Relaxed point defects in WO2Cl2 (Cc)

Each is one defect in a periodic cell, named by the atoms that it adds and removes. Nearby atoms may have rearranged, and its site needn't be the most stable one. Unless it was free, the lattice is the bulk crystal's, which may come from another functional.

F in place of one O atom (Cl24FO23W12, charge +1), loosely relaxed in r2SCAN+rVV10:
60
Lattice="5.1937 -5.8012 7.3966 5.1937 5.8012 7.3966 -9.2982 -5.8012 7.2831" pbc="T T T"
F -0.471 -0.021 1.693
O -0.988 -1.935 3.522
W -1.039 -0.192 3.711
Cl 1.201 0.077 4.063
O -1.513 -3.88 5.387
O -1.513 -0.038 5.402
Cl -4.178 -3.932 6.527
Cl 3.089 -2.004 6.563
Cl 3.083 1.885 6.565
O -2.02 -1.905 7.209
W -2.064 -3.659 7.372
W 5.191 -1.7 7.419
W 5.188 2.154 7.429
Cl 0.181 -3.926 7.738
Cl -7.097 -5.864 7.801
Cl 0.179 -0.061 7.771
O -2.536 -3.829 9.065
O 4.719 -1.885 9.107
O -2.532 -0.002 9.069
O 4.715 1.965 9.113
Cl -5.192 -7.686 10.191
Cl 2.062 -5.719 10.242
Cl -5.19 -3.801 10.188
Cl 2.053 -1.872 10.235
Cl 2.053 2.009 10.236
O -3.047 -5.848 10.895
O 4.22 -3.908 10.881
O -3.046 -1.944 10.888
W -3.045 -0.204 10.894
W -3.079 -7.956 11.036
W -3.085 -4.103 11.039
O 4.199 -0.031 10.954
W 4.162 -2.153 11.085
W 4.155 1.72 11.098
Cl -0.835 -7.674 11.397
Cl -0.843 -3.804 11.395
Cl 6.404 -1.872 11.464
Cl -0.857 0.038 11.508
Cl 6.398 2.012 11.462
O -3.551 -7.815 12.73
O -3.553 -3.881 12.725
O 3.685 -2.011 12.777
Cl 1.027 -2.012 13.907
Cl 1.006 -5.86 13.956
Cl 8.236 -0.064 14.098
W -4.041 -11.403 14.45
O -4.059 -5.759 14.538
O -4.078 -9.667 14.587
O 3.175 -3.865 14.613
O -4.072 -1.888 14.569
O 3.181 0.033 14.586
W 3.145 -5.606 14.721
W 3.135 -1.712 14.755
Cl -1.866 -7.81 15.066
Cl -1.862 -3.912 15.07
Cl 5.376 -2.01 15.118
O 2.664 -1.897 16.444
Cl -0.036 -5.751 17.67
O 2.17 -3.906 18.242
O 1.636 -5.756 20.108

F in place of one O atom (Cl24FO23W12, charge -1), loosely relaxed in r2SCAN+rVV10:
60
Lattice="5.1937 -5.8012 7.3966 5.1937 5.8012 7.3966 -9.2982 -5.8012 7.2831" pbc="T T T"
F -0.374 0.01 1.746
O -0.98 -1.912 3.576
W -1.012 -0.142 3.699
Cl 1.222 0.079 4.164
O -1.507 -3.865 5.375
Cl -4.195 -3.953 6.51
Cl 3.075 -2.046 6.613
Cl 3.072 1.88 6.611
W -2.053 -3.721 7.312
O -2.04 -1.926 7.257
Cl 0.195 -3.941 7.745
Cl 0.191 -0.078 7.737
Cl -7.034 -5.881 7.779
O -2.543 -3.867 9.053
O 4.757 -1.924 9.12
O -2.512 0.005 9.065
O 4.751 1.947 9.123
Cl -5.222 -7.647 10.215
Cl 2.094 -5.7 10.186
Cl -5.224 -3.778 10.212
Cl 2.059 -1.867 10.228
Cl 2.055 2.031 10.225
O -3.053 -5.798 10.939
O -3.053 -1.922 10.904
W -3.035 -0.129 10.861
W -3.065 -7.872 10.982
W -3.068 -4.007 10.983
O 4.233 -3.888 10.969
W 4.2 -2.094 11.039
O 4.205 -0.009 10.986
W 4.191 1.769 11.038
Cl -0.815 -7.645 11.409
Cl -0.82 -3.767 11.407
Cl 6.439 -1.84 11.507
Cl -0.85 0.081 11.529
Cl 6.429 2.024 11.504
O -3.546 -7.752 12.738
O -3.547 -3.855 12.738
O 3.643 -5.809 12.785
O 3.693 -1.957 12.772
Cl 1.002 -2.023 13.903
Cl 0.974 -5.883 13.975
Cl 8.242 -0.097 14.194
O -4.04 -9.691 14.588
O -4.062 -5.789 14.585
O -4.035 -1.909 14.602
O 3.167 0.002 14.637
W -4.068 -7.568 14.653
W 3.145 -5.663 14.683
O 3.153 -3.873 14.65
W -4.066 -3.705 14.657
W 3.142 -1.784 14.707
Cl -1.824 -7.817 15.085
Cl -1.821 -3.956 15.09
Cl 5.386 -2.036 15.145
O 2.651 -1.916 16.45
Cl -0.045 -5.711 17.657
O 2.148 -3.868 18.302
O 1.624 -5.797 20.107
W 1.194 -5.66 21.842

F in place of one O atom (Cl24FO23W12, atomic moments summing to 0.9 μB), loosely relaxed in r2SCAN+rVV10:
60
Lattice="5.1937 -5.8012 7.3966 5.1937 5.8012 7.3966 -9.2982 -5.8012 7.2831" pbc="T T T"
O -1.01 -1.922 3.552
W -1.05 -0.169 3.692
Cl 1.194 0.088 4.042
O -1.52 -3.863 5.382
O -1.511 -0.01 5.398
Cl -4.188 -3.933 6.523
Cl 3.063 -2.003 6.558
Cl 3.06 1.879 6.563
O -2.035 -1.904 7.244
W -2.062 -3.674 7.349
W 5.181 -1.725 7.396
W 5.18 2.139 7.404
Cl 0.188 -3.924 7.726
Cl -7.119 -5.868 7.838
Cl 0.175 -0.054 7.774
F 4.677 -5.792 9.095
O -2.535 -3.844 9.063
O 4.695 -1.903 9.108
O 4.694 1.959 9.114
Cl -5.204 -7.653 10.189
Cl -5.203 -3.775 10.187
Cl 2.027 -1.859 10.234
Cl 2.03 2.019 10.237
Cl 2.028 -5.719 10.262
O -3.056 -5.808 10.932
O 4.185 -3.895 10.928
O -3.053 -1.925 10.909
W -3.041 -0.161 10.864
W -3.079 -7.909 11.017
W -3.082 -4.045 11.023
O 4.178 -0.017 10.976
W 4.151 -2.125 11.061
W 4.15 1.743 11.07
Cl -0.832 -7.65 11.404
Cl -0.837 -3.772 11.408
Cl 6.397 -1.866 11.455
Cl -0.85 0.077 11.486
Cl 6.395 2.023 11.455
O -3.56 -7.764 12.735
O -3.563 -3.856 12.737
O 3.673 -1.971 12.773
Cl 0.996 -5.864 13.93
Cl 1.006 -2 13.912
Cl 8.222 -0.075 14.08
O -4.095 -9.668 14.584
O -4.084 -5.768 14.573
O 3.151 -3.855 14.642
O -4.092 -1.89 14.593
O 3.168 0.027 14.625
W 3.142 -5.618 14.691
W 3.13 -1.734 14.739
Cl -1.876 -7.814 15.087
Cl -1.871 -3.918 15.09
Cl 5.376 -2.015 15.117
O 2.643 -5.796 16.451
O 2.658 -1.899 16.453
Cl -0.052 -5.717 17.69
O 2.15 -3.877 18.289
O 1.647 -5.773 20.113
W 1.145 -5.618 21.828

F in place of one O atom (Cl24FO23W12, charge +1), loosely relaxed in HSE06:
60
Lattice="5.1937 -5.8012 7.3966 5.1937 5.8012 7.3966 -9.2982 -5.8012 7.2831" pbc="T T T"
O -1.003 -1.949 3.595
W -1.033 -0.211 3.7
Cl 1.199 0.074 4.052
O -1.506 -3.897 5.405
Cl -4.158 -3.871 6.508
Cl 3.098 -2.013 6.569
Cl 3.096 1.848 6.583
O -2.023 -1.924 7.218
W -2.059 -0.108 7.35
W 5.181 -5.591 7.445
W -2.061 -3.818 7.364
W 5.183 -1.719 7.444
W 5.178 2.145 7.457
Cl -7.074 -5.884 7.662
Cl 0.174 -3.862 7.733
Cl 0.173 0.074 7.704
O -2.534 -3.855 9.032
O 4.712 -5.778 9.127
O 4.712 -1.891 9.127
O 4.705 1.98 9.142
Cl -5.16 -7.642 10.155
Cl 2.068 -5.732 10.233
Cl -5.17 -3.77 10.176
Cl 2.068 -1.843 10.245
Cl 2.067 2.013 10.258
O -3.041 -5.81 10.868
O 4.203 -3.889 10.923
O -3.044 -1.947 10.87
O 4.198 -0.022 10.974
W -3.091 -7.945 11.054
W -3.1 -4.072 11.073
W 4.16 -2.159 11.098
W -3.095 -0.205 11.059
W 4.162 1.713 11.105
Cl -0.854 -7.635 11.358
Cl -0.86 -3.765 11.363
Cl -0.855 0.089 11.358
Cl 6.388 -1.857 11.458
Cl 6.393 2.01 11.457
O -3.558 -7.77 12.729
O -3.56 -3.911 12.747
O -3.561 -0.04 12.733
O 3.682 -5.776 12.787
O 3.682 -2.008 12.794
Cl 1.04 -5.726 13.893
Cl 1.052 -2.002 13.894
Cl 8.29 -0.083 13.967
O -4.073 -9.654 14.572
O -4.071 -5.782 14.572
F 3.173 -3.872 14.609
O -4.072 -1.92 14.565
O 3.173 0.021 14.63
W 3.138 -1.756 14.749
Cl -1.878 -7.815 15.06
Cl -1.886 -3.947 15.082
Cl 5.364 -2.006 15.094
O 2.668 -5.79 16.416
O 2.673 -1.944 16.416
Cl 0.03 -5.706 17.555
O 2.153 -3.885 18.278

F in place of one O atom (Cl24FO23W12, atomic moments summing to 1 μB), loosely relaxed in HSE06:
60
Lattice="5.1937 -5.8012 7.3966 5.1937 5.8012 7.3966 -9.2982 -5.8012 7.2831" pbc="T T T"
O -0.994 -1.946 3.557
W -1.038 -0.205 3.701
Cl 1.198 0.091 4.049
O -1.508 -3.898 5.393
O -1.508 -0.014 5.383
Cl -4.176 -3.83 6.463
Cl 3.099 -2.001 6.568
Cl 3.097 1.859 6.57
O -2.025 -1.896 7.25
W 5.185 -5.585 7.436
W -2.069 -3.846 7.39
W 5.186 -1.717 7.436
W -2.062 -0.126 7.375
W 5.184 2.15 7.443
Cl -7.072 -5.873 7.656
Cl 0.212 -3.832 7.707
Cl 0.179 0.116 7.706
O 4.716 -5.758 9.118
O -2.545 -3.869 9.064
O 4.715 -1.886 9.117
O 4.713 1.968 9.121
Cl -5.165 -7.667 10.172
Cl 2.068 -5.716 10.223
Cl -5.183 -3.801 10.198
Cl 2.069 -1.84 10.226
Cl 2.071 2.025 10.233
O -3.047 -5.833 10.892
O 4.198 -3.883 10.935
O -3.051 -1.963 10.888
O 4.196 -0.016 10.967
W -3.086 -7.962 11.052
W -3.098 -4.092 11.063
W 4.154 -2.145 11.098
W -3.092 -0.222 11.056
W 4.157 1.726 11.109
Cl -0.854 -7.659 11.375
Cl -0.863 -3.793 11.387
Cl 6.387 -1.852 11.45
Cl -0.855 0.066 11.383
Cl 6.393 2.023 11.446
O -3.557 -7.782 12.729
O -3.56 -3.909 12.741
O -3.561 -0.045 12.734
O 3.68 -1.992 12.785
Cl 1.047 -5.689 13.89
Cl 1.042 -2.006 13.882
Cl 8.29 -0.075 13.97
O -4.071 -9.645 14.564
O -4.067 -5.778 14.561
F 3.181 -3.862 14.601
O -4.073 -1.911 14.572
O 3.167 -0.007 14.643
W 3.133 -1.771 14.764
Cl -1.877 -7.808 15.052
Cl -1.879 -3.938 15.063
Cl 5.381 -2.007 15.089
O 2.662 -5.788 16.449
O 2.667 -1.948 16.439
Cl 0.021 -5.724 17.574
O 2.152 -3.902 18.291

F in place of one O atom (Cl24FO23W12, charge -1), loosely relaxed in HSE06:
60
Lattice="5.1937 -5.8012 7.3966 5.1937 5.8012 7.3966 -9.2982 -5.8012 7.2831" pbc="T T T"
O -0.997 -1.919 3.574
W -1.026 -0.149 3.672
Cl 1.205 0.127 4.055
O -1.498 -3.905 5.369
O -1.504 -0.052 5.391
Cl -4.166 -3.808 6.494
Cl 3.089 1.862 6.535
Cl 3.017 -2.018 6.773
W -2.051 -3.869 7.311
O -2.034 -1.924 7.285
W -2.045 -0.132 7.338
W 5.194 -5.615 7.399
Cl -7.056 -5.874 7.659
Cl 0.179 -3.833 7.728
Cl 0.18 0.101 7.724
O -2.539 -3.909 9.049
O -2.524 0.004 9.045
O 4.718 -5.793 9.101
O 4.71 -1.954 9.118
O 4.724 1.952 9.075
Cl 2.053 -5.691 10.236
Cl -5.186 -3.767 10.171
Cl 2.066 2.053 10.224
Cl -5.246 -7.625 10.369
Cl 1.996 -1.801 10.435
W -3.012 -7.893 10.766
W 4.232 -2.088 10.831
O -3.041 -5.818 10.894
O -3.051 -1.922 10.908
O 4.21 0.007 10.939
W -3.07 -4.042 10.978
O 4.185 -3.859 10.964
W -3.084 -0.159 11.014
W 4.18 1.78 11.047
Cl -0.834 -3.754 11.365
Cl -0.843 0.118 11.386
Cl 6.409 2.056 11.439
Cl -0.89 -7.631 11.586
Cl 6.343 -1.828 11.661
O -3.564 -7.722 12.737
O -3.546 -3.901 12.704
O -3.563 -0.022 12.721
O 3.678 -1.921 12.791
Cl 1.049 -5.691 13.909
Cl 8.273 -0.076 13.963
Cl 0.981 -2.01 14.094
W -4.039 -7.548 14.441
W 3.202 -1.786 14.505
O -4.075 -9.659 14.57
O -4.074 -5.794 14.564
F 3.193 -3.858 14.605
O -4.068 -1.915 14.564
O 3.157 0.015 14.625
W -4.095 -3.676 14.65
Cl -1.859 -3.95 15.043
Cl -1.925 -7.819 15.272
Cl 5.32 -1.973 15.303
O 2.665 -1.965 16.443
Cl 0.01 -5.691 17.558
O 2.142 -3.859 18.299
